Relaxed crystal structures

Lu2O3 (Pnma), relaxed in r2SCAN:
{"group": "Pnma", "cell": {"a": 5.779, "b": 8.257, "c": 5.498}, "sites": [["Lu", "4c", 0.0553, 0.25, 0.4779], ["Lu", "4a", 0, 0, 0], ["O", "4c", 0.4178, 0.25, 0.6538], ["O", "8d", 0.1879, 0.5822, 0.6837]]}
